Relaxed structures: Pm-3m NbRh3(111) on P63/mmc Tb(0001)

3 cells of NbRh3(111) on 7 of Tb(0001), with [11-2] along [5-4-10]; the film is strained by +1.8% and +1.8% in the plane and −0.9% along its normal. The learned potential PET-MAD placed the film on the substrate, for up to three pairs of terminations. DFT then relaxed up to 6 Å on each side of the interface, with the rest of the substrate held and the rest of the film rigid, and the same atoms of each slab alone.

The interface (18 Nb, 54 Rh and 35 Tb atoms), relaxed in r2SCAN+rVV10:
107
Lattice="-1.8181 9.4469 0 -7.2722 -6.298 0 0 0 38.4" pbc="T T F"
Tb -7.272 -2.112 6.826
Tb -3.636 -2.112 6.826
Tb -5.454 1.037 6.826
Tb -1.818 1.037 6.826
Tb -7.272 4.186 6.826
Tb -3.636 4.186 6.826
Tb -1.818 7.335 6.826
Tb -7.272 -4.202 9.561
Tb -5.454 -1.053 9.561
Tb -1.818 -1.053 9.561
Tb -7.272 2.096 9.561
Tb -3.636 2.096 9.561
Tb -5.454 5.245 9.561
Tb -1.818 5.245 9.561
Tb -7.272 -2.099 12.419
Tb -3.636 -2.099 12.419
Tb -5.454 1.05 12.419
Tb -1.818 1.05 12.419
Tb -7.272 4.199 12.419
Tb -3.636 4.199 12.419
Tb -1.818 7.348 12.419
Tb -7.287 -4.197 15.174
Tb -1.818 -1.065 15.178
Tb -7.269 2.108 15.181
Tb -3.63 2.096 15.19
Tb -5.462 5.238 15.199
Tb -1.822 5.257 15.195
Tb -5.457 -1.049 15.328
Tb -3.614 4.193 17.934
Tb -3.482 -2.112 18.144
Tb -7.313 -2.26 18.181
Tb -1.918 0.986 18.192
Tb -5.508 1.187 18.162
Tb -7.23 4.285 18.181
Tb -1.702 7.283 18.189
Rh -6.234 -3.635 20.435
Rh -2.631 -0.501 20.437
Rh -7.188 1.089 20.439
Rh -8.134 -1.472 20.529
Rh -4.355 1.619 20.497
Rh -1.702 2.199 20.504
Rh -6.192 3.668 20.509
Rh -5.365 6.258 20.528
Rh -2.689 6.819 20.539
Nb -5.366 -1.016 20.677
Nb -9.002 3.181 20.735
Nb -3.534 4.228 20.831
Nb -7.759 -3.105 22.643
Nb -5.961 2.113 22.637
Rh -5.064 -2.593 22.731
Rh -6.868 -0.471 22.736
Rh -4.135 0.032 22.729
Rh -1.426 0.567 22.744
Rh -7.774 4.24 22.738
Nb -4.16 7.397 22.653
Rh -8.692 1.602 22.753
Rh -3.228 2.627 22.799
Rh -5.089 4.767 22.808
Rh -2.299 5.304 22.811
Rh -7.483 -4.687 24.948
Rh -6.581 -2.061 24.946
Rh -3.851 -1.539 24.95
Rh -5.664 0.567 24.946
Rh -7.485 2.664 24.95
Nb -8.386 0.044 25.017
Nb -2.938 1.078 25.017
Rh -4.761 3.181 24.964
Rh -2.027 3.707 24.968
Nb -6.583 5.288 25.015
Rh -3.851 5.816 24.966
Rh -2.942 8.438 24.952
Rh -6.272 -3.636 27.147
Rh -8.09 -1.537 27.147
Nb -5.363 -1.012 27.147
Rh -2.636 -0.487 27.147
Rh -7.181 1.087 27.147
Rh -4.454 1.612 27.147
Rh -1.727 2.137 27.147
Nb -8.999 3.187 27.147
Rh -6.272 3.711 27.147
Nb -3.545 4.236 27.147
Rh -5.363 6.336 27.147
Rh -2.636 6.86 27.147
Rh -6.878 -0.491 29.35
Rh -1.424 0.558 29.35
Rh -5.06 4.757 29.35
Nb -7.796 -3.11 29.449
Rh -5.061 -2.582 29.35
Rh -4.158 0.037 29.35
Rh -8.697 1.617 29.35
Nb -5.978 2.138 29.449
Rh -3.243 2.666 29.35
Rh -7.794 4.235 29.35
Rh -2.34 5.285 29.35
Nb -4.16 7.386 29.449
Nb -8.39 0.034 31.418
Nb -2.935 1.083 31.418
Nb -6.572 5.282 31.418
Rh -7.5 -4.658 31.525
Rh -6.596 -2.085 31.527
Rh -3.824 -1.539 31.527
Rh -5.682 0.59 31.525
Rh -7.46 2.659 31.527
Rh -4.778 3.163 31.527
Rh -2.006 3.709 31.527
Rh -3.864 5.839 31.525
Rh -2.96 8.411 31.527

The strained slab of Pm-3m NbRh3(111) alone (18 Nb and 54 Rh atoms), relaxed in r2SCAN+rVV10:
72
Lattice="-1.8181 9.4469 0 -7.2722 -6.298 0 0 0 24" pbc="T T F"
Rh -6.274 -3.632 6.541
Rh -8.072 -1.552 6.533
Rh -2.618 -0.502 6.533
Rh -7.155 1.097 6.533
Rh -4.456 1.616 6.541
Rh -1.701 2.146 6.533
Rh -6.254 3.696 6.533
Rh -5.337 6.345 6.533
Rh -2.638 6.865 6.541
Nb -5.35 -1.012 6.646
Nb -8.986 3.187 6.646
Nb -3.532 4.236 6.646
Nb -7.769 -3.113 8.585
Nb -5.95 2.135 8.585
Nb -4.132 7.383 8.585
Rh -5.048 -2.581 8.7
Rh -6.853 -0.491 8.697
Rh -4.142 0.034 8.7
Rh -1.399 0.558 8.697
Rh -8.684 1.618 8.7
Rh -3.23 2.668 8.7
Rh -7.778 4.232 8.7
Rh -5.035 4.757 8.697
Rh -2.324 5.282 8.7
Rh -7.479 -4.682 10.899
Rh -6.57 -2.06 10.899
Rh -3.837 -1.536 10.897
Nb -8.38 0.037 10.939
Rh -5.66 0.566 10.899
Nb -2.926 1.087 10.939
Rh -7.473 2.662 10.897
Rh -4.752 3.188 10.899
Rh -2.019 3.712 10.897
Nb -6.562 5.286 10.939
Rh -3.842 5.814 10.899
Rh -2.934 8.437 10.899
Rh -6.262 -3.635 13.089
Rh -8.08 -1.536 13.089
Nb -5.353 -1.011 13.089
Rh -2.626 -0.486 13.089
Rh -7.171 1.088 13.089
Rh -4.444 1.613 13.089
Rh -1.717 2.138 13.089
Nb -8.989 3.188 13.089
Rh -6.262 3.713 13.089
Nb -3.535 4.237 13.089
Rh -5.353 6.337 13.089
Rh -2.626 6.862 13.089
Rh -5.051 -2.581 15.292
Rh -6.868 -0.49 15.291
Rh -4.147 0.038 15.292
Rh -1.413 0.559 15.291
Rh -8.687 1.618 15.292
Rh -3.233 2.667 15.292
Rh -7.784 4.236 15.292
Rh -5.05 4.758 15.291
Rh -2.329 5.286 15.292
Nb -7.786 -3.109 15.39
Nb -5.968 2.139 15.39
Nb -4.15 7.387 15.39
Nb -8.379 0.035 17.36
Nb -2.925 1.085 17.36
Nb -6.561 5.283 17.36
Rh -7.49 -4.657 17.467
Rh -6.586 -2.084 17.469
Rh -3.814 -1.538 17.469
Rh -5.672 0.592 17.467
Rh -7.45 2.661 17.469
Rh -4.768 3.164 17.469
Rh -1.996 3.71 17.469
Rh -3.854 5.84 17.467
Rh -2.95 8.412 17.469
